Relaxed structures: P4/mmm TiAlN2(001) [rock salt (100)] on P4/mmm BaNb7O9(001)

2 cells of TiAlN2(001) on 1 of BaNb7O9(001), with [1-10] along [100]; the film is strained by +1.4% and +1.4% in the plane and −0.7% along its normal. The learned potential PET-MAD placed the film on the substrate, for up to three pairs of terminations. DFT then relaxed up to 6 Å on each side of the interface, with the rest of the substrate held and the rest of the film rigid, and the same atoms of each slab alone.

The interface (6 Al, 1 Ba, 12 N, 7 Nb, 9 O and 6 Ti atoms), relaxed in r2SCAN+rVV10:
41
Lattice="4.1912 0 0 0 4.1912 0 0 0 36" pbc="T T F"
O 2.09 2.096 6.555
Ba 0.002 0.002 6.661
O 2.094 0 8.491
O 0 2.099 8.491
Nb 2.096 2.097 8.602
Nb 4.191 2.093 10.597
Nb 2.098 4.189 10.598
O 0 4.19 10.683
O 0.001 2.092 12.725
O 2.099 4.19 12.725
Nb 2.096 2.094 12.784
Nb 2.097 0 14.839
Nb 4.19 2.095 14.839
O 0.001 4.19 14.836
O 0.003 2.092 16.908
Nb 2.098 2.093 16.894
O 2.099 4.189 16.908
Ti 0.004 2.093 18.96
Ti 2.099 4.189 18.96
N 2.1 2.093 19.128
N 0.004 4.189 19.167
N 0.003 2.093 21.131
Al 2.099 2.093 21.111
Al 0.003 4.189 21.104
N 2.098 4.189 21.131
Ti 0.004 2.093 23.205
N 2.099 2.093 23.224
N 0.004 4.189 23.233
Ti 2.099 4.189 23.205
N 0.004 2.093 25.3
Al 2.1 2.093 25.3
Al 0.004 4.189 25.3
N 2.1 4.189 25.3
Ti 0.004 2.092 27.365
N 2.099 2.092 27.356
N 0.003 4.188 27.356
Ti 2.099 4.188 27.365
Al 0.005 0 29.413
Al 2.101 2.096 29.413
N 4.19 2.093 29.501
N 2.095 4.188 29.501

The strained slab of P4/mmm TiAlN2(001) [rock salt (100)] alone (6 Al, 12 N and 6 Ti atoms), relaxed in r2SCAN+rVV10:
24
Lattice="4.1912 0 0 0 4.1912 0 0 0 24" pbc="T T F"
Ti 0.011 2.09 6.802
N 2.106 2.09 6.762
N 0.011 4.185 6.762
Ti 2.106 4.185 6.802
N 0.011 2.09 8.814
Al 2.107 2.09 8.815
Al 0.011 4.186 8.815
N 2.107 4.186 8.814
Ti 0.011 2.09 10.894
N 2.107 2.09 10.899
N 0.011 4.186 10.899
Ti 2.107 4.186 10.894
N 0.012 2.09 12.979
Al 2.107 2.09 12.979
Al 0.012 4.186 12.979
N 2.107 4.186 12.979
Ti 0.011 2.089 15.044
N 2.106 2.09 15.034
N 0.011 4.185 15.034
Ti 2.107 4.185 15.044
Al 2.108 2.093 17.092
Al 0.013 4.188 17.092
N 0.007 2.09 17.179
N 2.102 4.185 17.179

The interface (6 Al, 1 Ba, 12 N, 7 Nb, 9 O and 6 Ti atoms), relaxed in r2SCAN+rVV10:
41
Lattice="4.1912 0 0 0 4.1912 0 0 0 35.84" pbc="T T F"
O 2.09 2.096 6.563
Ba 0.002 0.002 6.669
O 2.094 0 8.499
O 0 2.099 8.499
Nb 2.096 2.097 8.61
Nb 4.191 2.093 10.605
Nb 2.098 4.189 10.606
O 0 4.19 10.691
O 0.001 2.095 12.74
Nb 2.097 2.095 12.713
O 2.094 4.19 12.74
O 0.002 0 14.749
Nb 0.003 2.095 14.845
Nb 2.097 4.19 14.845
Nb 2.098 2.095 16.711
O 2.098 0 16.993
O 0.003 2.095 16.992
Al 2.099 0 18.889
Al 0.003 2.096 18.889
N 0.004 0 19.048
N 2.098 2.096 18.953
Ti 0.003 0 21.03
N 2.099 0 21.093
N 0.003 2.096 21.093
Ti 2.099 2.096 21.062
Al 2.1 0 23.146
Al 0.003 2.096 23.146
N 0.004 0 23.169
N 2.099 2.096 23.162
Ti 0.004 0 25.246
N 2.099 0 25.246
N 0.004 2.096 25.246
Ti 2.099 2.096 25.246
N 0.003 0 27.308
Al 2.1 0 27.308
Al 0.005 2.096 27.308
N 2.098 2.095 27.308
N 0 2.094 29.338
Ti 2.095 2.094 29.298
N 2.096 4.19 29.338
Ti 4.191 4.189 29.298

The strained slab of P4/mmm TiAlN2(001) [rock salt (100)] alone (6 Al, 12 N and 6 Ti atoms), relaxed in r2SCAN+rVV10:
24
Lattice="4.1912 0 0 0 4.1912 0 0 0 24" pbc="T T F"
N 0.007 0.001 6.752
N 2.103 2.097 6.752
Al 2.103 0.001 6.862
Al 0.008 2.097 6.862
Ti 0.008 0.001 8.906
N 2.103 0.001 8.908
N 0.008 2.097 8.908
Ti 2.103 2.097 8.906
N 0.008 0.001 11.002
Al 2.104 0.001 10.992
Al 0.008 2.097 10.992
N 2.103 2.097 11.002
Ti 0.008 0.001 13.085
N 2.104 0.001 13.085
N 0.008 2.097 13.085
Ti 2.104 2.097 13.085
N 0.007 0.001 15.146
Al 2.105 0.001 15.147
Al 0.009 2.097 15.147
N 2.103 2.096 15.146
Ti 2.099 2.094 17.136
Ti 0.004 4.19 17.136
N 2.1 0 17.176
N 0.004 2.095 17.176

The interface (6 Al, 1 Ba, 12 N, 7 Nb, 9 O and 6 Ti atoms), relaxed in r2SCAN+rVV10:
41
Lattice="4.1912 0 0 0 4.1912 0 0 0 38.4" pbc="T T F"
O 2.085 0.005 7.573
O 4.185 2.095 7.576
Nb 2.094 2.106 7.704
Nb 4.185 2.099 9.605
Nb 2.093 4.183 9.605
O 4.188 0.003 9.771
O 2.086 0.005 11.793
Nb 2.093 2.099 11.827
O 4.187 2.096 11.794
Nb 2.091 0.002 13.905
O 4.186 0.002 13.874
Nb 4.186 2.097 13.905
Nb 2.092 2.099 15.871
O 2.091 0.003 16.008
O 4.187 2.098 16.008
Ba 4.186 0 17.739
O 2.097 2.104 18.123
Al 2.097 2.104 19.927
N 2.099 0.012 20.426
N 0.005 2.107 20.426
Al 0.004 0.011 20.724
N 0.004 0.011 22.64
Ti 2.1 0.011 22.586
Ti 0.004 2.107 22.587
N 2.1 2.107 22.72
Al 0.004 0.012 24.698
N 2.1 0.011 24.722
N 0.005 2.107 24.722
Al 2.1 2.107 24.696
N 0.005 0.012 26.797
Ti 2.1 0.012 26.797
Ti 0.005 2.107 26.797
N 2.1 2.107 26.797
Al 0.005 0.012 28.859
N 2.099 0.011 28.859
N 0.004 2.107 28.859
Al 2.101 2.107 28.859
Ti 2.096 0.009 30.849
Ti 0 2.105 30.849
N 0.001 0.01 30.889
N 2.096 2.106 30.889
